Relaxed structures: Al0.0625Ga0.9375As0.5P0.375Sb0.125/Al0.375Ga0.625As0.8125Sb0.1875 on GaAs(001)

Each layer is strained to the substrate's lattice, and an alloy is one quasirandom cell.

Bulk Al0.0625Ga0.9375As0.5P0.375Sb0.125, strained in its (001) plane (1 Al, 8 As, 15 Ga, 6 P and 2 Sb atoms), relaxed in r2SCAN+rVV10:
32
Lattice="7.9917 0 0 0 7.9917 0 0 0 11.2169" pbc="T T T"
Ga 3.931 0 0.549
Ga 4.013 3.999 0.638
Al 0.099 7.935 0.574
Ga 7.976 4.048 0.688
As 2.014 4.01 2.083
As 5.977 4.015 2.077
As 2.019 7.974 2.08
Sb 5.993 7.979 2.083
Ga 2.001 2 3.503
Ga 5.99 2.103 3.538
Ga 5.937 5.894 3.587
Ga 2.053 5.988 3.552
As 4.009 2.026 4.937
As 7.975 2.03 4.935
P 4.012 5.96 4.938
As 7.974 5.964 4.933
Ga 7.849 -0.001 6.299
Ga 4.033 4.046 6.349
Ga 4.121 7.937 6.253
Ga 7.95 3.999 6.396
As 2.012 4.013 7.726
P 5.975 4.009 7.738
Sb 2.004 7.981 7.73
P 5.97 7.977 7.733
Ga 5.941 2.003 9.063
Ga 5.986 5.986 9.108
Ga 2.053 2.105 9.188
Ga 2 5.892 9.23
P 4.011 2.028 10.493
As 7.979 2.03 10.492
P 4.005 5.966 10.492
P 7.979 5.956 10.486

A superlattice of the two layers (11 Al, 34 As, 37 Ga, 7 P and 7 Sb atoms), relaxed in r2SCAN:
96
Lattice="7.9917 0 0 0 7.9917 0 0 0 34.3219" pbc="T T T"
Ga 3.897 0.098 0.647
Al 0.111 7.969 0.576
Ga 3.977 3.909 0.703
Ga 0.021 4.006 0.653
As 1.983 0.008 2.144
Sb 6.007 0.007 2.102
As 1.992 3.986 2.135
As 6.001 3.986 2.063
Ga 1.977 2.002 3.576
Ga 6.014 2.107 3.577
Ga 5.942 5.884 3.573
Ga 2.046 5.987 3.576
P 4.02 5.956 4.943
As 4.017 2.029 4.96
As 7.969 2.033 5.003
As 7.965 5.96 4.953
Ga 4.122 7.933 6.271
Ga 7.842 7.98 6.335
Ga 4.037 4.048 6.367
Ga 7.947 4.01 6.434
As 2.017 4.019 7.754
P 5.972 4.013 7.765
Sb 2.006 7.977 7.758
P 5.964 7.973 7.76
Ga 5.94 2.005 9.085
Ga 5.982 5.986 9.13
Ga 2.053 2.109 9.215
Ga 2.003 5.89 9.266
P 4.018 2.033 10.516
As 7.971 2.034 10.519
P 4.014 5.963 10.516
P 7.971 5.952 10.51
Al 0.093 7.932 11.806
Ga 3.938 7.99 11.778
Ga 4.034 4.002 11.884
Ga 7.958 4.051 11.94
As 2.021 4.015 13.293
As 2.023 7.969 13.287
Sb 5.99 7.973 13.321
As 5.973 4.024 13.371
Ga 2.013 2.001 14.685
Ga 5.983 2.078 14.8
Ga 2.057 5.987 14.759
Ga 5.93 5.926 14.877
As 0.028 2.004 16.126
As 3.971 2.01 16.173
As 0.023 5.985 16.176
P 3.968 5.982 16.201
Al 0.009 0.024 17.551
Ga 0.02 3.968 17.556
Ga 3.976 4.036 17.563
Ga 3.988 7.952 17.552
As 1.99 0.016 18.983
As 6.004 0.011 18.966
As 1.989 3.99 18.973
As 6.003 3.988 18.963
Ga 2.017 2.024 20.408
Ga 5.98 2.002 20.418
Al 1.903 5.981 20.352
Al 6.096 5.994 20.362
As 0.015 2.015 21.813
As 3.984 2.022 21.873
As 0.015 5.968 21.878
Sb 3.989 5.977 21.879
Al 0.089 0.026 23.22
Al 0.005 3.957 23.31
Al 3.881 0.105 23.355
Ga 3.999 3.915 23.432
As 1.944 0.04 24.807
Sb 6.022 0.026 24.798
As 6.036 3.938 24.8
As 1.964 3.957 24.795
Ga 6.093 5.888 26.247
Ga 1.918 5.986 26.178
Ga 1.979 2.008 26.285
Ga 6.005 2.069 26.362
As 0.013 2.011 27.73
As 3.979 2.019 27.741
As 0.023 5.978 27.728
Sb 3.991 5.98 27.731
Al 0 0.021 29.133
Ga 4.001 0.094 29.238
Ga 0.014 3.973 29.152
Ga 3.986 3.91 29.266
As 1.962 0.043 30.603
As 6.035 0.041 30.617
As 1.962 3.963 30.612
As 6.033 3.964 30.622
Al 1.907 5.989 31.948
Al 6.092 6 31.987
Ga 1.968 2.016 32.073
Ga 6.028 2.002 32.108
As 0.026 2.008 33.546
As 3.973 2.016 33.486
As 0.028 5.976 33.483
Sb 3.977 5.984 33.49
